Relaxed structures: Pm-3m LaPd3(111) on R-3m Bi2Te2S(0001)

4 cells of LaPd3(111) on 7 of Bi2Te2S(0001), with [01-1] along [41-50]; the film is strained by −4.8% and −4.8% in the plane and +4.7% along its normal. The learned potential PET-MAD placed the film on the substrate, for up to three pairs of terminations. DFT then relaxed up to 6 Å on each side of the interface, with the rest of the substrate held and the rest of the film rigid, and the same atoms of each slab alone.

The interface (42 Bi, 20 La, 60 Pd, 21 S and 42 Te atoms), relaxed in r2SCAN+rVV10:
185
Lattice="-2.1296 11.0657 0 -8.5184 -7.3771 0 0 0 53.76" pbc="T T F"
Te -6.383 -3.685 6.567
Te -8.512 0.003 6.567
Te -4.253 0.003 6.567
Te -10.642 3.692 6.567
Te -6.383 3.692 6.567
Te -2.124 3.692 6.567
Te -4.253 7.38 6.567
Bi -8.513 -2.454 8.339
Bi -4.254 -2.454 8.339
Bi -6.384 1.235 8.339
Bi -2.124 1.235 8.339
Bi -8.513 4.924 8.339
Bi -4.254 4.924 8.339
Bi -2.124 8.612 8.339
S -8.514 -4.915 10.081
S -6.384 -1.227 10.081
S -2.125 -1.227 10.081
S -8.514 2.462 10.081
S -4.254 2.462 10.081
S -6.384 6.15 10.081
S -2.125 6.15 10.081
Bi -6.389 -3.689 11.806
Bi -8.518 0 11.806
Bi -4.259 0 11.806
Bi 0 0 11.806
Bi -6.389 3.689 11.806
Bi -2.13 3.689 11.806
Bi -4.259 7.377 11.806
Te -8.518 -2.459 13.583
Te -4.259 -2.459 13.583
Te -6.389 1.23 13.583
Te -2.13 1.23 13.583
Te -8.518 4.918 13.583
Te -4.259 4.918 13.583
Te -2.13 8.607 13.583
Te -8.518 -4.918 16.762
Te -6.389 -1.229 16.762
Te -2.13 -1.23 16.762
Te -8.518 2.459 16.762
Te -4.259 2.459 16.762
Te -6.389 6.148 16.762
Te -2.13 6.148 16.762
Bi -6.389 -3.689 18.539
Bi -8.518 0 18.539
Bi -4.259 0 18.539
Bi 0 0 18.539
Bi -6.389 3.689 18.539
Bi -2.13 3.689 18.539
Bi -4.259 7.377 18.539
S -8.518 -2.459 20.269
S -4.259 -2.459 20.269
S -6.389 1.23 20.269
S -2.13 1.23 20.269
S -8.518 4.918 20.269
S -4.259 4.918 20.269
S -2.13 8.607 20.269
Bi -8.518 -4.918 21.999
Bi -6.389 -1.229 21.999
Bi -2.13 -1.23 21.999
Bi -8.518 2.459 21.999
Bi -4.259 2.459 21.999
Bi -6.389 6.148 21.999
Bi -2.13 6.148 21.999
Te -6.389 -3.689 23.776
Te -8.518 0 23.776
Te -4.259 0 23.776
Te 0 0 23.776
Te -6.389 3.689 23.776
Te -2.13 3.689 23.776
Te -4.259 7.377 23.776
Te -8.518 -2.459 26.956
Te -4.259 -2.459 26.956
Te -6.389 1.23 26.956
Te -2.13 1.23 26.956
Te -8.518 4.918 26.956
Te -4.259 4.918 26.956
Te -2.13 8.607 26.956
Bi -8.518 -4.918 28.733
Bi -6.389 -1.229 28.733
Bi -2.13 -1.23 28.733
Bi -8.518 2.459 28.733
Bi -4.259 2.459 28.733
Bi -6.389 6.148 28.733
Bi -2.13 6.148 28.733
S -6.335 -3.632 30.388
S -6.599 3.691 30.421
S -4.26 7.307 30.367
S -8.193 0.043 30.498
S -4.166 0.011 30.49
S -0.187 0.182 30.574
S -2.065 3.556 30.618
Bi -2.143 1.109 32.139
Bi -6.458 1.342 32.13
Bi -8.645 4.995 32.102
Bi -4.154 -2.464 32.246
Bi -8.657 -2.423 32.253
Bi -4.344 4.831 32.484
Bi -2.395 7.147 32.552
Te -8.845 2.418 33.447
Te -8.65 -4.971 34.136
Te -1.945 -1.495 34.079
Te -5.979 -1.071 34.068
Te -6.596 6.219 34.124
Te -4.609 2.76 34.707
Te -9.314 -0.753 35.053
La -3.867 6.07 36.184
La -6.999 -3.203 36.448
La -2.762 0.528 36.471
La -8.101 2.37 36.54
Pd -4.909 -1.313 36.841
Pd -4.351 8.779 36.807
Pd -0.656 2.332 36.866
Pd -5.963 4.192 36.868
Pd -8.6 5.094 36.947
Pd -6.51 6.901 36.859
Pd -2.243 10.623 36.934
Pd -7.498 -0.403 37.035
Pd -5.454 1.391 36.987
Pd -3.275 3.324 36.987
Pd -1.199 5.016 37.063
Pd -1.774 7.949 37.092
Pd -5.413 5.725 39.229
Pd -5.956 -4.405 39.29
Pd -8.589 -3.511 39.316
Pd -6.488 -1.674 39.318
Pd -1.711 -0.732 39.272
Pd -4.336 0.188 39.297
Pd -2.223 2.022 39.283
Pd -7.544 3.875 39.314
Pd -2.795 4.82 39.335
Pd -3.334 7.551 39.309
La -8.081 -6.269 39.395
La -3.828 -2.578 39.369
La -9.164 -0.747 39.44
Pd -7.035 1.128 39.361
Pd -9.666 2.043 39.368
La -4.891 2.963 39.41
Pd -7.552 -4.725 41.857
Pd -5.422 -2.881 41.857
Pd -8.084 -1.959 41.857
Pd -3.292 -1.037 41.857
La -5.954 -0.115 41.857
Pd -8.616 0.807 41.857
Pd -1.163 0.808 41.857
Pd -3.825 1.73 41.857
Pd -6.487 2.652 41.857
Pd -9.149 3.574 41.857
La -1.695 3.574 41.857
Pd -4.357 4.496 41.857
La -7.019 5.418 41.857
Pd -2.228 6.34 41.857
Pd -4.89 7.263 41.857
La -2.76 9.107 41.857
La -7.019 -3.185 44.328
La -2.76 0.503 44.328
La -8.084 2.348 44.328
La -3.824 6.036 44.328
Pd -4.878 -1.358 44.398
Pd -7.576 -0.426 44.397
Pd -5.418 1.445 44.398
Pd -0.619 2.33 44.398
Pd -3.317 3.263 44.397
Pd -5.943 4.175 44.398
Pd -8.641 5.107 44.397
Pd -1.159 5.134 44.398
Pd -6.483 6.978 44.398
Pd -1.684 7.863 44.398
Pd -4.382 8.796 44.397
Pd -2.224 10.667 44.398
Pd -5.951 -4.423 46.759
Pd -8.633 -3.497 46.757
Pd -6.489 -1.635 46.762
Pd -1.692 -0.734 46.759
Pd -4.374 0.192 46.757
Pd -7.016 1.11 46.759
Pd -9.698 2.036 46.757
Pd -2.229 2.053 46.762
Pd -7.553 3.897 46.762
Pd -2.757 4.799 46.759
Pd -5.439 5.725 46.757
Pd -3.294 7.586 46.762
La -8.095 -6.259 47.252
La -3.836 -2.57 47.252
La -9.16 -0.726 47.252
La -4.901 2.962 47.252

The strained slab of Pm-3m LaPd3(111) alone (20 La and 60 Pd atoms), relaxed in r2SCAN+rVV10:
80
Lattice="-2.1296 11.0657 0 -8.5184 -7.3771 0 0 0 24" pbc="T T F"
La -7.021 -3.209 6.603
La -2.762 0.48 6.603
La -8.086 2.324 6.603
La -3.827 6.013 6.603
Pd -4.899 -1.357 7.088
Pd -7.538 -0.441 7.087
Pd -5.427 1.385 7.089
Pd -0.64 2.332 7.088
Pd -3.279 3.247 7.087
Pd -5.964 4.176 7.088
Pd -8.603 5.092 7.087
Pd -1.167 5.073 7.089
Pd -6.491 6.918 7.089
Pd -1.705 7.864 7.088
Pd -4.344 8.78 7.087
Pd -2.232 10.606 7.089
La -8.085 -6.29 9.514
Pd -5.968 -4.429 9.463
Pd -8.598 -3.518 9.463
La -3.826 -2.601 9.514
Pd -6.492 -1.692 9.463
La -9.15 -0.757 9.514
Pd -1.708 -0.741 9.463
Pd -4.339 0.17 9.463
Pd -7.032 1.104 9.463
Pd -9.663 2.014 9.463
Pd -2.233 1.997 9.463
La -4.891 2.932 9.514
Pd -7.557 3.841 9.463
Pd -2.773 4.792 9.463
Pd -5.404 5.703 9.463
Pd -3.298 7.529 9.463
Pd -7.552 -4.751 12.002
Pd -5.422 -2.907 12.002
Pd -8.084 -1.985 12.002
Pd -3.292 -1.062 12.002
La -5.955 -0.14 12.002
Pd -8.617 0.782 12.002
Pd -1.163 0.782 12.002
Pd -3.825 1.704 12.002
Pd -6.487 2.626 12.002
Pd -9.149 3.548 12.002
La -1.695 3.548 12.002
Pd -4.357 4.47 12.002
La -7.019 5.392 12.002
Pd -2.228 6.315 12.002
Pd -4.89 7.237 12.002
La -2.76 9.081 12.002
La -7.019 -3.211 14.473
Pd -4.878 -1.384 14.543
Pd -7.576 -0.452 14.541
La -2.76 0.478 14.473
Pd -5.418 1.42 14.543
La -8.084 2.322 14.473
Pd -0.619 2.304 14.543
Pd -3.317 3.237 14.541
Pd -5.943 4.149 14.543
Pd -8.641 5.081 14.541
Pd -1.159 5.108 14.543
La -3.825 6.011 14.473
Pd -6.483 6.953 14.543
Pd -1.684 7.837 14.543
Pd -4.382 8.77 14.541
Pd -2.224 10.641 14.543
Pd -5.951 -4.449 16.903
Pd -8.633 -3.523 16.902
Pd -6.489 -1.661 16.907
Pd -1.692 -0.76 16.903
Pd -4.374 0.166 16.902
Pd -7.016 1.084 16.903
Pd -9.698 2.01 16.902
Pd -2.229 2.027 16.907
Pd -7.553 3.872 16.907
Pd -2.757 4.773 16.903
Pd -5.439 5.699 16.902
Pd -3.294 7.56 16.907
La -8.095 -6.285 17.396
La -3.836 -2.596 17.396
La -9.16 -0.752 17.396
La -4.901 2.936 17.396
